Relaxed surfaces of Se4S3Ta21 (Pmm2)

Miller indices refer to the conventional cell with roughly a = 3.3 Å, b = 23.3 Å, c = 13.2 Å. A slab's termination, or an adsorbate's site, needn't be the most stable one. Unless it was free, the lattice is the bulk crystal's, which may come from another functional.

A (001) slab (6 S, 8 Se and 42 Ta atoms), relaxed in r2SCAN with the first 28 atoms held:
56
Lattice="3.3322 0 0 0 23.3579 0 0 0 25.5229" pbc="T T F"
Ta 1.666 5.01 10.35
Ta 1.666 8.345 10.34
Ta 1.666 11.679 10.337
Ta 1.666 15.013 10.34
Ta 1.666 18.348 10.35
Ta 1.666 1.67 10.366
Ta 1.666 21.688 10.366
Ta 0 3.342 11.949
Ta 0 6.681 11.938
Ta 0 10.013 11.933
Ta 0 13.345 11.933
Ta 0 16.677 11.938
Ta 0 20.016 11.949
Ta 0 0 11.961
Ta 1.666 1.667 13.627
Ta 1.666 5.016 13.614
Ta 1.666 8.35 13.609
Ta 1.666 11.679 13.607
Ta 1.666 15.008 13.609
Ta 1.666 18.342 13.614
Ta 1.666 21.69 13.627
Ta 0 0 15.231
Ta 0 3.354 15.205
Ta 0 6.688 15.206
Ta 0 10.015 15.205
Ta 0 13.342 15.205
Ta 0 16.67 15.206
Ta 0 20.004 15.205
Se 1.666 1.666 7.482
Se 1.666 5.002 7.467
Se 1.666 8.34 7.456
Se 1.666 11.679 7.453
Se 1.666 15.018 7.456
Se 1.666 18.356 7.467
Se 1.666 21.692 7.482
Ta 0 0 8.74
Ta 0 3.338 8.73
Ta 0 6.674 8.715
Ta 0 10.011 8.709
Ta 0 13.347 8.709
Ta 0 16.684 8.715
Ta 0 20.02 8.73
Ta 1.666 1.721 16.865
Ta 1.666 5.037 16.875
Ta 1.666 8.357 16.873
Ta 1.666 11.679 16.874
Ta 1.666 15.001 16.873
Ta 1.666 18.321 16.875
Ta 1.666 21.637 16.865
S 0 3.378 17.9
S 0 6.695 17.907
S 0 10.017 17.904
S 0 13.341 17.904
S 0 16.663 17.907
S 0 19.98 17.9
Se 0 0 18.095

A (130) slab (24 S, 32 Se and 168 Ta atoms), relaxed in r2SCAN:
224
Lattice="13.3824 0 0 0 25.4071 0 0 0 26.749" pbc="T T F"
Se 2.998 9.472 7.004
S 12.135 22.09 7.273
Se 2.971 1.933 7.466
Ta 5.422 9.919 7.635
Ta 8.372 9.831 7.721
Ta 4.096 22.463 7.675
Ta 6.897 22.534 7.717
Ta 9.808 22.597 7.655
Ta 11.223 9.691 7.79
S 12.171 14.649 7.768
Se 2.801 20.052 7.953
Ta 5.413 2.356 8.08
Ta 8.385 2.379 8.122
Ta 4.101 15.068 8.076
Ta 6.852 15.101 8.127
Ta 9.811 15.064 8.096
Ta 11.157 2.353 8.152
S 12.331 7.372 8.191
Ta 3.82 7.514 8.42
Ta 9.793 7.526 8.389
Ta 6.769 7.574 8.426
Ta 5.439 20.241 8.36
Ta 8.444 20.258 8.439
Se 12.535 0.087 8.529
Se 2.69 12.824 8.483
Ta 11.422 20.155 8.539
Ta 6.751 0.042 8.779
Ta 9.824 0.027 8.813
Ta 5.405 12.74 8.788
Ta 8.477 12.751 8.785
Ta 3.78 25.291 8.786
Se 2.634 5.288 8.888
Ta 11.475 12.602 8.908
S 12.379 17.976 9.103
Ta 5.353 5.175 9.166
Ta 8.45 5.24 9.222
Ta 9.825 17.819 9.158
Ta 6.753 17.946 9.225
Ta 3.782 17.979 9.249
Ta 11.475 5.301 9.327
Ta 3.569 10.589 9.52
Se 2.357 23.205 9.522
Ta 11.65 23.219 9.573
S 12.661 10.529 9.667
Ta 6.821 10.556 9.848
Ta 5.258 23.22 9.832
Ta 3.561 3.083 9.932
Ta 9.948 10.519 9.852
Ta 8.382 23.265 9.863
Se 2.383 15.835 9.995
S 12.617 3.161 10.068
Ta 11.667 15.78 10.054
Ta 6.821 3.074 10.25
Ta 9.954 3.084 10.267
Ta 5.223 15.772 10.256
Ta 8.366 15.765 10.269
Se 2.282 8.365 10.43
Ta 11.738 8.324 10.541
Ta 5.147 8.359 10.544
Ta 3.499 21.011 10.471
S 12.701 21.025 10.537
Ta 8.385 8.322 10.623
Ta 6.805 21.015 10.63
Ta 10.022 21.038 10.581
Se 2.28 0.889 10.847
Ta 3.459 13.608 10.948
Ta 5.135 0.89 10.96
Ta 11.747 0.938 10.975
Ta 10.037 13.587 11.002
S 12.732 13.583 10.956
Ta 8.41 0.862 11.063
Ta 6.766 13.562 11.067
Se 2.245 18.844 11.344
Ta 3.454 6.15 11.354
Ta 6.743 6.119 11.418
Ta 10.036 6.149 11.435
S 12.754 6.15 11.392
Ta 5.133 18.845 11.425
Ta 8.43 18.807 11.427
Ta 11.757 18.825 11.446
Se 2.223 11.414 11.761
Se 12.944 24.109 11.771
Ta 5.081 11.407 11.859
Ta 8.443 11.412 11.947
Ta 11.811 11.384 11.89
Ta 3.396 24.096 11.852
Ta 6.726 24.117 11.948
Ta 10.102 24.106 11.87
Ta 5.091 3.949 12.247
Se 2.226 3.951 12.162
S 12.762 16.631 12.228
Ta 8.437 3.965 12.344
Ta 11.801 3.964 12.324
Ta 10.067 16.64 12.273
Ta 3.406 16.659 12.33
Ta 6.722 16.661 12.357
Ta 3.396 9.212 12.705
Ta 6.712 9.21 12.731
Ta 10.082 9.184 12.732
S 12.792 9.179 12.701
Se 2.215 21.873 12.679
Ta 5.075 21.882 12.726
Ta 8.456 21.91 12.744
Ta 11.789 21.867 12.725
Ta 3.407 1.768 13.122
S 12.786 1.781 13.14
Ta 6.739 1.765 13.17
Ta 10.079 1.763 13.186
Se 2.196 14.462 13.166
Ta 5.07 14.454 13.202
Ta 8.423 14.461 13.185
Ta 11.792 14.461 13.155
Ta 5.07 7.02 13.547
Se 2.196 7.012 13.583
Ta 8.423 7.013 13.564
Ta 11.792 7.013 13.594
Ta 3.407 19.706 13.627
Ta 6.739 19.709 13.579
Ta 10.079 19.711 13.563
S 12.786 19.693 13.609
Ta 3.396 12.262 14.044
Ta 6.712 12.264 14.018
Ta 10.082 12.29 14.017
S 12.792 12.295 14.048
Ta 5.075 24.999 14.023
Ta 8.456 24.971 14.005
Ta 11.789 25.014 14.024
Se 2.215 25.008 14.07
Ta 3.406 4.815 14.419
Ta 6.722 4.813 14.392
Ta 8.437 17.509 14.405
Ta 11.801 17.51 14.425
Ta 10.067 4.834 14.476
S 12.762 4.843 14.521
Ta 5.091 17.525 14.502
Se 2.226 17.523 14.587
Ta 8.443 10.062 14.801
Ta 6.726 22.764 14.801
Ta 5.081 10.067 14.89
Ta 11.811 10.09 14.859
Ta 3.396 22.785 14.897
Ta 10.102 22.775 14.879
Se 2.223 10.06 14.988
Se 12.944 22.772 14.978
Ta 5.133 2.629 15.324
Ta 11.757 2.649 15.303
Ta 8.43 2.667 15.322
Ta 10.036 15.325 15.314
Ta 6.743 15.354 15.33
Se 2.245 2.629 15.405
Ta 3.454 15.324 15.395
S 12.754 15.324 15.357
Ta 6.766 7.912 15.682
Ta 10.037 7.887 15.747
Ta 8.41 20.612 15.686
Ta 3.459 7.866 15.801
S 12.732 7.891 15.793
Ta 11.747 20.536 15.774
Ta 5.135 20.584 15.788
Se 2.28 20.585 15.902
Ta 6.805 0.459 16.119
Ta 8.385 13.152 16.126
Ta 10.022 0.436 16.168
S 12.701 0.449 16.212
Ta 5.147 13.115 16.205
Ta 11.738 13.15 16.208
Ta 3.499 0.463 16.278
Se 2.282 13.109 16.319
Ta 5.223 5.702 16.493
Ta 8.366 5.709 16.48
Ta 6.821 18.4 16.499
Ta 9.954 18.39 16.482
Ta 11.667 5.694 16.695
S 12.617 18.313 16.681
Se 2.383 5.639 16.754
Ta 3.561 18.391 16.817
Ta 6.821 10.918 16.901
Ta 9.948 10.955 16.897
Ta 8.382 23.616 16.886
Ta 5.258 23.661 16.917
S 12.661 10.945 17.082
Ta 3.569 10.885 17.229
Se 2.357 23.676 17.227
Ta 11.65 23.662 17.176
Ta 11.475 16.173 17.422
Ta 3.782 3.495 17.5
Ta 6.753 3.528 17.524
Ta 8.45 16.234 17.527
S 12.379 3.498 17.646
Ta 9.825 3.655 17.591
Ta 5.353 16.299 17.583
Ta 11.475 8.872 17.841
Se 2.634 16.186 17.861
Ta 9.824 21.447 17.936
Ta 5.405 8.734 17.961
Ta 8.477 8.723 17.963
Ta 6.751 21.432 17.97
Ta 3.78 21.59 17.962
Ta 11.422 1.319 18.21
Se 12.535 21.387 18.22
Ta 8.444 1.216 18.31
Se 2.69 8.65 18.266
Ta 6.769 13.9 18.323
Ta 3.82 13.96 18.329
Ta 5.439 1.233 18.389
Ta 9.793 13.948 18.36
Ta 6.852 6.373 18.622
S 12.331 14.102 18.558
Ta 8.385 19.095 18.627
Ta 11.157 19.121 18.597
Ta 4.101 6.406 18.673
Ta 9.811 6.41 18.653
Ta 5.413 19.118 18.669
Se 2.801 1.422 18.796
S 12.171 6.825 18.981
Ta 8.372 11.643 19.027
Ta 11.223 11.783 18.959
Ta 6.897 24.347 19.032
Ta 5.422 11.554 19.114
Ta 9.808 24.284 19.094
Ta 4.096 24.418 19.074
Se 2.971 19.541 19.283
S 12.135 24.791 19.476
Se 2.998 12.002 19.745

A (120) slab (24 S, 32 Se and 168 Ta atoms), relaxed in r2SCAN with the first 80 atoms held:
224
Lattice="13.3824 0 0 0 24.29 0 0 0 27.4874" pbc="T T F"
Se 2.275 15.811 11.57
Ta 5.162 15.808 11.569
Ta 8.431 15.803 11.568
Ta 11.708 15.797 11.566
Ta 3.518 10.541 11.799
Ta 6.756 10.543 11.799
Ta 10.027 10.545 11.8
S 12.724 10.547 11.8
Se 2.286 5.27 12.028
Ta 5.173 5.275 12.029
Ta 8.436 5.281 12.031
Ta 11.713 5.301 12.036
Ta 3.55 0 12.256
Ta 6.784 0 12.256
Ta 10.053 0 12.256
Se 12.895 0 12.256
Se 2.286 19.02 12.485
Ta 5.173 19.015 12.484
Ta 8.436 19.009 12.482
Ta 11.713 18.989 12.477
Ta 3.518 13.749 12.714
Ta 6.756 13.747 12.713
Ta 10.027 13.745 12.713
S 12.724 13.743 12.712
Se 2.275 8.479 12.943
Ta 5.162 8.482 12.944
Ta 8.431 8.487 12.945
Ta 11.708 8.493 12.947
Ta 3.543 3.215 13.174
Ta 6.772 3.213 13.173
Ta 10.028 3.225 13.177
S 12.722 3.249 13.183
Se 2.312 22.223 13.399
Ta 5.188 22.227 13.4
Ta 8.45 22.229 13.401
Ta 11.694 22.175 13.385
Ta 10.029 16.945 13.626
S 12.727 16.938 13.624
Ta 3.524 16.955 13.629
Ta 6.76 16.951 13.628
Se 2.273 11.688 13.859
Ta 5.16 11.688 13.859
Ta 8.43 11.688 13.859
Ta 11.709 11.688 13.859
Ta 3.524 6.421 14.088
Ta 6.76 6.425 14.089
Ta 10.029 6.431 14.091
S 12.727 6.438 14.093
Ta 5.188 1.149 14.317
Ta 8.45 1.146 14.316
Se 2.312 1.153 14.318
Ta 11.694 1.201 14.332
S 12.722 20.127 14.534
Ta 3.543 20.161 14.543
Ta 6.772 20.162 14.544
Ta 10.028 20.15 14.54
Se 2.275 14.897 14.774
Ta 5.162 14.894 14.773
Ta 8.431 14.889 14.772
Ta 11.708 14.883 14.77
Ta 3.518 9.627 15.003
Ta 6.756 9.629 15.004
Ta 10.027 9.631 15.004
S 12.724 9.633 15.005
Se 2.286 4.356 15.232
Ta 5.173 4.361 15.233
Ta 8.436 4.367 15.235
Ta 11.713 4.386 15.24
Ta 3.55 23.376 15.461
Ta 6.784 23.376 15.461
Ta 10.053 23.376 15.461
Se 12.895 23.376 15.461
Se 2.286 18.105 15.69
Ta 5.173 18.101 15.688
Ta 8.436 18.095 15.687
Ta 11.713 18.075 15.681
Ta 3.518 12.834 15.918
Ta 6.756 12.833 15.918
Ta 10.027 12.83 15.917
S 12.724 12.829 15.917
Se 2.969 13.282 7.1
Se 2.984 2.7 7.507
S 12.213 8.031 7.562
Ta 5.455 13.723 7.553
Ta 8.429 13.75 7.579
Ta 11.229 13.562 7.658
Ta 4.074 8.393 7.819
Ta 6.87 8.429 7.812
Ta 9.847 8.469 7.805
Ta 5.433 3.192 8.016
Ta 8.404 3.155 8.047
S 12.188 21.723 7.96
Ta 11.216 3.146 8.137
Se 2.854 16.793 8.111
Ta 4.087 22.148 8.297
Ta 6.887 22.169 8.289
Ta 9.845 22.23 8.255
Ta 5.428 16.402 8.352
Ta 8.433 16.644 8.36
Se 2.681 6.213 8.539
Ta 6.758 11.478 8.513
S 12.411 11.482 8.494
Ta 11.244 16.62 8.511
Ta 3.8 11.369 8.604
Ta 9.812 11.427 8.559
Se 12.584 0.953 8.838
Ta 5.42 6.192 8.777
Ta 8.493 6.222 8.757
Ta 11.48 6.14 8.928
Ta 6.782 0.949 8.983
Ta 9.85 0.924 9.036
Se 2.668 19.988 9.024
Ta 3.815 0.838 9.059
Ta 5.391 19.989 9.272
Ta 8.452 19.966 9.259
Ta 3.558 14.681 9.407
Ta 11.466 19.89 9.376
S 12.621 14.694 9.475
Se 2.389 9.408 9.632
Ta 9.958 14.611 9.645
Ta 11.667 9.422 9.68
Ta 6.851 14.612 9.663
Ta 3.619 4.151 9.829
Ta 5.268 9.384 9.832
Ta 8.377 9.417 9.838
S 12.64 4.183 9.966
Ta 9.945 4.144 10.088
Ta 6.851 4.155 10.069
Ta 11.653 23.119 10.099
Se 2.413 23.168 10.104
S 12.588 17.874 10.328
Ta 5.295 23.153 10.299
Ta 8.394 23.177 10.303
Ta 6.768 17.848 10.399
Ta 3.587 17.931 10.368
Ta 9.924 17.855 10.431
Se 2.326 12.602 10.575
Ta 5.173 12.593 10.626
Ta 8.405 12.552 10.701
Ta 11.742 12.586 10.675
Ta 3.507 7.319 10.848
Ta 6.794 7.311 10.918
Ta 10.019 7.354 10.873
S 12.7 7.38 10.877
Se 2.373 2.093 11.015
Ta 5.203 2.076 11.072
Ta 11.728 2.107 11.128
Ta 8.425 2.045 11.153
Ta 3.528 21.069 11.309
Ta 10.017 21.078 11.327
S 12.693 21.068 11.31
Ta 6.811 21.059 11.384
Ta 8.404 7.595 16.105
Ta 11.725 7.583 16.13
Ta 5.182 7.557 16.18
Ta 6.808 2.317 16.342
Se 2.345 7.545 16.251
Ta 3.529 2.307 16.409
Ta 10.018 2.295 16.399
S 12.694 2.3 16.402
Ta 5.203 21.304 16.647
Ta 8.426 21.335 16.564
Ta 11.729 21.273 16.592
Se 2.375 21.285 16.702
Ta 10.019 16.038 16.829
S 12.707 16.018 16.827
Ta 6.802 16.08 16.792
Ta 3.506 16.06 16.87
Ta 11.659 10.713 17.066
Ta 5.273 10.779 17.062
Ta 8.437 10.8 17.081
Ta 6.847 5.482 17.188
Ta 9.942 5.512 17.177
Se 2.445 10.752 17.245
S 12.65 5.491 17.3
Ta 5.291 0.235 17.427
Ta 8.395 0.201 17.423
Ta 3.605 5.478 17.429
Se 2.417 0.218 17.623
Ta 11.655 0.258 17.617
Ta 9.944 19.24 17.631
Ta 6.854 19.222 17.654
Ta 8.372 14.017 17.825
S 12.638 19.193 17.755
Ta 5.262 14.011 17.869
Ta 3.613 19.226 17.888
Ta 11.679 13.955 17.999
Se 2.45 13.936 18.124
Ta 3.806 8.741 18.201
Ta 6.784 8.685 18.24
Ta 9.838 8.689 18.204
Ta 11.475 3.536 18.344
S 12.423 8.682 18.301
Ta 5.424 3.441 18.482
Ta 8.487 3.424 18.5
Se 2.688 3.405 18.716
Ta 6.788 22.433 18.736
Ta 3.823 22.545 18.659
Ta 9.853 22.456 18.678
Ta 11.468 17.233 18.786
Ta 5.428 17.188 18.948
Se 12.586 22.425 18.882
Ta 8.497 17.158 18.968
Ta 11.229 6.571 19.098
Ta 4.045 11.977 19.069
Ta 6.828 11.959 19.128
Ta 9.81 12.231 19.149
Ta 5.418 6.422 19.244
Ta 8.394 6.495 19.201
S 12.251 11.873 19.18
Se 2.689 17.152 19.18
Ta 4.097 1.23 19.441
Ta 6.885 1.21 19.451
Ta 9.845 1.174 19.459
Ta 11.215 20.235 19.582
S 12.198 1.671 19.735
Ta 5.433 20.19 19.698
Ta 8.408 20.22 19.673
Se 2.972 6.901 19.767
Ta 6.857 14.869 19.914
Ta 9.798 14.904 19.927
Ta 4.111 15.016 19.952
S 12.184 15.324 20.134
Se 2.976 20.662 20.189

A (120) slab (24 S, 32 Se and 168 Ta atoms), relaxed in r2SCAN with the first 80 atoms held:
224
Lattice="13.3824 0 0 0 24.29 0 0 0 27.4881" pbc="T T F"
Ta 3.518 13.749 11.569
Ta 6.756 13.747 11.569
Ta 10.027 13.745 11.568
S 12.724 13.743 11.568
Se 2.275 8.479 11.798
Ta 5.162 8.482 11.799
Ta 8.431 8.487 11.801
Ta 11.708 8.493 11.802
Ta 3.543 3.215 12.029
Ta 6.772 3.213 12.029
Ta 10.028 3.225 12.032
S 12.722 3.249 12.039
Ta 11.694 22.175 12.241
Se 2.312 22.223 12.255
Ta 5.188 22.227 12.256
Ta 8.45 22.229 12.257
Ta 10.029 16.945 12.481
S 12.727 16.938 12.479
Ta 3.524 16.955 12.484
Ta 6.76 16.951 12.483
Se 2.273 11.688 12.714
Ta 5.16 11.688 12.714
Ta 8.43 11.688 12.714
Ta 11.709 11.688 12.714
Ta 3.524 6.421 12.944
Ta 6.76 6.425 12.945
Ta 10.029 6.431 12.947
S 12.727 6.438 12.949
Ta 5.188 1.149 13.172
Ta 8.45 1.146 13.171
Se 2.312 1.153 13.173
Ta 11.694 1.201 13.187
S 12.722 20.127 13.389
Ta 3.543 20.161 13.399
Ta 6.772 20.162 13.399
Ta 10.028 20.15 13.396
Se 2.275 14.897 13.63
Ta 5.162 14.894 13.629
Ta 8.431 14.889 13.627
Ta 11.708 14.883 13.625
Ta 3.518 9.627 13.859
Ta 6.756 9.629 13.859
Ta 10.027 9.631 13.86
S 12.724 9.633 13.86
Se 2.286 4.356 14.087
Ta 5.173 4.361 14.089
Ta 8.436 4.367 14.09
Ta 11.713 4.386 14.096
Ta 3.55 23.376 14.316
Ta 6.784 23.376 14.316
Ta 10.053 23.376 14.316
Se 12.895 23.376 14.316
Se 2.286 18.105 14.545
Ta 5.173 18.101 14.544
Ta 8.436 18.095 14.542
Ta 11.713 18.075 14.536
Ta 3.518 12.834 14.774
Ta 6.756 12.833 14.773
Ta 10.027 12.83 14.773
S 12.724 12.829 14.772
Se 2.275 7.565 15.003
Ta 5.162 7.568 15.004
Ta 8.431 7.573 15.005
Ta 11.708 7.579 15.007
Ta 3.543 2.301 15.233
Ta 6.772 2.299 15.233
Ta 10.028 2.311 15.236
S 12.722 2.335 15.243
Ta 11.694 21.261 15.445
Se 2.312 21.309 15.459
Ta 5.188 21.313 15.46
Ta 8.45 21.315 15.461
Ta 3.524 16.041 15.689
Ta 6.76 16.037 15.687
Ta 10.029 16.031 15.686
S 12.727 16.023 15.683
Se 2.273 10.774 15.918
Ta 5.16 10.774 15.918
Ta 8.43 10.774 15.918
Ta 11.709 10.774 15.918
Se 2.967 5.927 7.299
S 12.182 11.241 7.352
Ta 4.107 11.568 7.535
Se 12.325 0.657 7.598
Ta 6.853 11.711 7.573
Ta 9.797 11.669 7.562
Se 2.983 19.685 7.722
Ta 5.427 6.402 7.787
Ta 8.407 6.366 7.809
Ta 11.233 6.298 7.922
Ta 4.096 1.066 8.05
Ta 6.887 1.101 8.04
Ta 9.87 1.116 8.064
Ta 5.429 20.168 8.239
Se 2.683 9.434 8.308
Ta 9.813 14.343 8.339
S 12.254 14.697 8.305
Ta 8.396 20.091 8.286
Ta 4.046 14.606 8.419
Ta 6.83 14.62 8.358
Ta 11.233 20.001 8.384
Ta 5.422 9.393 8.538
Ta 8.489 9.42 8.521
S 12.423 4.202 8.724
Ta 11.465 9.33 8.698
Ta 3.814 4.045 8.828
Ta 9.821 4.119 8.803
Ta 6.77 4.158 8.754
Se 2.7 23.177 8.772
Ta 5.432 23.149 9.007
Ta 8.491 23.173 8.991
Ta 11.474 23.028 9.113
Ta 6.789 17.899 9.248
S 12.425 17.888 9.183
Ta 3.813 17.844 9.288
Ta 9.838 17.89 9.281
Se 2.448 12.649 9.364
Ta 11.679 12.616 9.485
Ta 3.6 7.357 9.601
Ta 5.26 12.57 9.618
S 12.646 7.378 9.737
Ta 8.37 12.561 9.662
Ta 6.848 7.361 9.833
Se 2.413 2.083 9.867
Ta 11.653 2.142 9.884
Ta 9.945 7.333 9.851
Ta 5.285 2.064 10.063
Ta 8.389 2.086 10.072
Ta 3.617 21.105 10.058
Se 2.45 15.833 10.242
S 12.641 21.081 10.181
Ta 6.855 21.107 10.301
Ta 9.943 21.073 10.304
Ta 5.276 15.803 10.424
Ta 8.439 15.78 10.405
Ta 11.659 15.859 10.417
Ta 3.501 10.523 10.618
Ta 6.798 10.5 10.696
Ta 10.018 10.536 10.655
S 12.704 10.553 10.657
Se 2.355 5.296 10.786
Ta 5.19 5.286 10.841
Ta 8.417 5.254 10.923
Ta 11.731 5.296 10.911
Se 12.872 0.039 11.046
Ta 10.05 0.009 11.09
Ta 3.532 24.283 11.081
Ta 6.813 24.271 11.148
Se 2.355 19.039 11.237
Ta 5.191 19.027 11.307
Ta 8.41 18.988 11.381
Ta 11.727 18.989 11.351
Ta 6.798 5.531 16.106
Ta 3.509 5.514 16.178
Ta 10.016 5.506 16.157
S 12.699 5.499 16.172
Ta 8.426 0.253 16.34
Ta 5.205 0.22 16.418
Ta 11.71 0.278 16.375
Se 2.377 0.211 16.473
Ta 10.016 19.231 16.621
S 12.686 19.189 16.61
Ta 3.521 19.261 16.64
Ta 6.802 19.275 16.57
Ta 8.406 14.024 16.785
Ta 11.741 13.985 16.809
Se 2.328 13.982 16.912
Ta 5.175 13.988 16.861
Ta 3.58 8.653 17.12
Ta 6.761 8.733 17.088
Ta 9.924 8.721 17.055
Ta 5.28 3.436 17.19
Ta 8.379 3.427 17.186
S 12.587 8.696 17.157
Se 2.393 3.412 17.382
Ta 11.66 3.442 17.362
Ta 6.862 22.434 17.423
Ta 9.973 22.459 17.418
Ta 8.377 17.16 17.646
Se 12.84 22.426 17.589
Ta 5.274 17.197 17.655
Ta 3.624 22.436 17.658
Ta 6.851 11.967 17.823
Ta 9.958 11.963 17.841
Ta 11.661 17.153 17.805
Se 2.395 17.175 17.854
S 12.621 11.879 18.01
Ta 11.469 6.676 18.105
Ta 3.558 11.903 18.081
Ta 5.377 6.599 18.217
Ta 8.448 6.618 18.234
Ta 3.809 1.462 18.432
Ta 6.766 1.352 18.509
Ta 9.797 1.414 18.473
Se 2.652 6.599 18.462
S 12.377 1.375 18.556
Ta 11.455 20.423 18.579
Ta 5.428 20.393 18.714
Ta 8.493 20.361 18.735
Ta 9.811 15.148 18.927
Ta 3.804 15.214 18.884
Se 2.693 20.368 18.949
Ta 11.244 9.952 18.974
Ta 6.76 15.101 18.975
S 12.409 15.092 18.988
Ta 8.432 9.93 19.126
Ta 5.427 10.177 19.137
Ta 4.068 4.443 19.19
Ta 6.875 4.418 19.199
Ta 9.838 4.368 19.235
Se 2.852 9.792 19.377
Ta 11.192 23.539 19.374
S 12.192 4.823 19.508
Ta 5.429 23.392 19.47
Ta 8.399 23.427 19.452
Ta 9.83 18.096 19.694
Ta 4.079 18.188 19.668
Ta 6.871 18.151 19.678
Ta 11.229 13.011 19.828
Ta 8.43 12.824 19.909
Ta 5.456 12.856 19.934
S 12.196 18.535 19.934
Se 2.979 23.884 19.977
Se 2.971 13.302 20.388
